Relaxed crystal structures

BaP4Te2 (Pnma), relaxed in r2SCAN+rVV10:
{"group": "Pnma", "cell": {"a": 16.564, "b": 6.498, "c": 7.095}, "sites": [["Ba", "4c", 0.1621, 0.25, 0.1003], ["P", "4c", 0.0967, 0.25, 0.6659], ["P", "4c", 0.3785, 0.25, 0.1206], ["P", "8d", 0.0651, 0.0063, 0.4619], ["Te", "4c", 0.2473, 0.25, 0.5952], ["Te", "4c", 0.4373, 0.25, 0.4404]]}

Sc2SnTe4 (C2/m), relaxed in r2SCANh:
{"group": "C2/m", "cell": {"a": 16.209, "b": 4.229, "c": 7.263, "beta": 114.53}, "sites": [["Sc", "4i", 0.2592, 0, 0.2779], ["Sn", "2a", 0, 0, 0], ["Te", "4i", 0.1308, 0, 0.4678], ["Te", "4i", 0.3558, 0, 0.0125]]}

CsTlTe5 (Cmcm), relaxed in r2SCAN+rVV10:
{"group": "Cmcm", "cell": {"a": 8.76, "b": 12.179, "c": 10.022}, "sites": [["Cs", "4c", 0, 0.1973, 0.25], ["Tl", "4c", 0, 0.5437, 0.25], ["Te", "4c", 0, 0.8822, 0.25], ["Te", "16h", 0.2505, 0.1097, 0.5381]]}

PbLu2Te4 (P2/m), relaxed in r2SCAN+rVV10:
{"group": "P2/m", "cell": {"a": 7.397, "b": 4.329, "c": 7.82, "beta": 107.68}, "sites": [["Pb", "1a", 0, 0, 0], ["Lu", "1f", 0, 0.5, 0.5], ["Lu", "1g", 0.5, 0, 0.5], ["Te", "2m", 0.2456, 0, 0.7294], ["Te", "2n", 0.2638, 0.5, 0.265]]}

PbIn2Te4 (Cccm), relaxed in r2SCAN+rVV10:
{"group": "Cccm", "cell": {"a": 7.18, "b": 11.564, "c": 11.63}, "sites": [["Pb", "4a", 0, 0, 0.25], ["In", "8l", 0.0028, 0.2668, 0], ["Te", "8k", 0.25, 0.25, 0.1873], ["Te", "8l", 0.2258, 0.9358, 0]]}

PbGa2Te2Se2 (Cccm), relaxed in r2SCAN+rVV10:
{"group": "Cccm", "cell": {"a": 6.536, "b": 10.975, "c": 11.359}, "sites": [["Pb", "4a", 0, 0, 0.25], ["Ga", "8l", 0.0119, 0.2639, 0], ["Te", "8k", 0.25, 0.25, 0.3243], ["Se", "8l", 0.2273, 0.081, 0]]}

PbIn2Te2Se2 (Cccm), relaxed in r2SCAN+rVV10:
{"group": "Cccm", "cell": {"a": 7.011, "b": 10.977, "c": 11.46}, "sites": [["Pb", "4a", 0, 0, 0.25], ["In", "8l", 0.0075, 0.2751, 0], ["Te", "8k", 0.25, 0.25, 0.3136], ["Se", "8l", 0.214, 0.0706, 0]]}

Hg2TeO4 (C2/c), relaxed in r2SCAN+rVV10:
{"group": "C2/c", "cell": {"a": 9.219, "b": 10.435, "c": 5.082, "beta": 108.74}, "sites": [["Hg", "8f", 0.1385, 0.1418, 0.2569], ["Te", "4e", 0, 0.5813, 0.25], ["O", "8f", 0.1205, 0.444, 0.1438], ["O", "8f", 0.1388, 0.2941, 0.7158]]}

Hg2TeO4 (P21/c), relaxed in r2SCAN+rVV10:
{"group": "P2_1/c", "cell": {"a": 9.329, "b": 11.365, "c": 5.039, "beta": 119.5}, "sites": [["Hg", "4e", 0.4524, 0.3918, 0.2413], ["Hg", "4e", 0.1755, 0.3984, 0.2217], ["Te", "4e", 0.8138, 0.3279, 0.2303], ["O", "4e", 0.9435, 0.2, 0.169], ["O", "4e", 0.68, 0.2026, 0.2907], ["O", "4e", 0.9519, 0.0588, 0.7099], ["O", "4e", 0.6689, 0.0571, 0.727]]}
